Relaxed point defects in LuGe (P-62m)

Each is one defect in a periodic cell, named by the atoms that it adds and removes. Nearby atoms may have rearranged, and its site needn't be the most stable one. Unless it was free, the lattice is the bulk crystal's, which may come from another functional.

Ga in place of one Lu atom (GaGe24Lu23), relaxed in r2SCAN:
48
Lattice="-3.7369 6.4726 -5.7897 7.4739 -12.9451 0 -11.2108 -6.4726 0" pbc="T T T"
Ga -5.027 -12.949 -4.669
Ge -3.747 -10.801 -4.536
Ge -7.483 -8.605 -4.501
Ge 0.002 -8.635 -4.496
Ge -7.501 -4.317 -4.487
Ge 0.03 -4.315 -4.472
Ge -3.728 -2.165 -4.486
Ge -11.21 -2.14 -4.518
Ge -3.734 2.158 -4.502
Ge -7.469 -12.941 -4.23
Ge -3.743 -6.494 -4.186
Ge -11.209 -6.446 -4.191
Ge -7.457 0.005 -4.198
Lu -2.541 -12.931 -2.896
Lu -6.188 -10.651 -2.896
Lu 1.308 -10.685 -2.916
Lu 5.018 -8.76 -2.904
Lu -9.897 -8.682 -2.882
Lu -2.427 -8.742 -2.898
Lu -6.373 -6.466 -2.88
Lu 1.143 -6.486 -2.91
Lu -9.905 -4.227 -2.859
Lu -2.431 -4.228 -2.924
Lu -6.171 -2.244 -2.911
Lu -2.616 0.008 -2.918
Ge -7.461 -12.955 -1.653
Ge 0.025 -12.926 -1.635
Ge -11.209 -6.46 -1.624
Ge -3.731 -6.48 -1.645
Ge -3.739 -15.081 -1.352
Ge 0.008 -4.325 -1.365
Ge -3.73 -2.157 -1.355
Ge -3.725 -10.789 -1.345
Ge 3.726 -10.79 -1.333
Ge -7.472 -8.631 -1.31
Ge 0.009 -8.632 -1.339
Ge -7.465 -4.291 -1.326
Lu -4.904 -4.418 -0.053
Lu -1.184 -2.079 -0.068
Lu -4.922 -17.328 -0.049
Lu -1.205 -14.986 -0.038
Lu -5.104 -12.933 -0.026
Lu 2.386 -12.948 -0.01
Lu -1.194 -10.889 -0.009
Lu -4.906 -8.53 -0.038
Lu 2.567 -8.533 -0.006
Lu -1.347 -6.478 -0.027
Lu 2.548 -4.42 -0.04

Ga in place of one Ge atom (GaGe23Lu24), relaxed in r2SCAN:
48
Lattice="-3.7369 6.4726 -5.7897 7.4739 -12.9451 0 -11.2108 -6.4726 0" pbc="T T T"
Lu -8.656 -10.884 -5.788
Lu -4.919 -8.53 -5.789
Lu -1.354 -6.472 -5.789
Lu -4.92 -4.412 -5.788
Lu -8.654 -2.058 -5.784
Lu -12.564 0 -5.789
Lu -5.091 -0.001 -5.785
Lu -8.655 2.058 -5.788
Lu -4.917 4.415 -5.789
Ge -3.728 -10.781 -4.47
Ge -7.471 -8.616 -4.473
Ge 0.001 -8.628 -4.47
Ge -7.469 -4.314 -4.467
Ge -0.004 -4.305 -4.475
Ge -11.201 -2.163 -4.472
Ge -3.728 -2.155 -4.468
Ge -3.727 2.151 -4.472
Ga -7.47 -12.942 -4.159
Ge -11.204 -6.471 -4.153
Ge -3.733 -6.469 -4.167
Ge -7.469 0.003 -4.166
Lu -6.164 -15.204 -2.891
Lu -2.604 -12.942 -2.895
Lu -6.167 -10.676 -2.892
Lu 1.31 -10.683 -2.895
Lu -9.906 -8.722 -2.893
Lu -2.431 -8.721 -2.894
Lu -6.336 -6.469 -2.895
Lu 1.128 -6.464 -2.892
Lu -9.908 -4.219 -2.89
Lu -2.43 -4.214 -2.895
Lu -6.166 -2.251 -2.895
Lu -2.592 0.004 -2.89
Ge -7.468 -12.942 -1.631
Ge 0.005 -12.942 -1.621
Ge -11.205 -6.47 -1.602
Ge -3.732 -6.47 -1.62
Ge -3.732 -15.096 -1.315
Ge -3.732 -10.786 -1.318
Ge 3.739 -10.783 -1.315
Ge -7.469 -8.629 -1.314
Ge 0.006 -8.628 -1.317
Ge -7.467 -4.312 -1.318
Ge 0.007 -4.313 -1.314
Ge -3.732 -2.156 -1.318
Lu -5.112 -12.94 -0.003
Lu -8.646 -10.903 -0.002
Lu 2.563 -8.509 -0.004
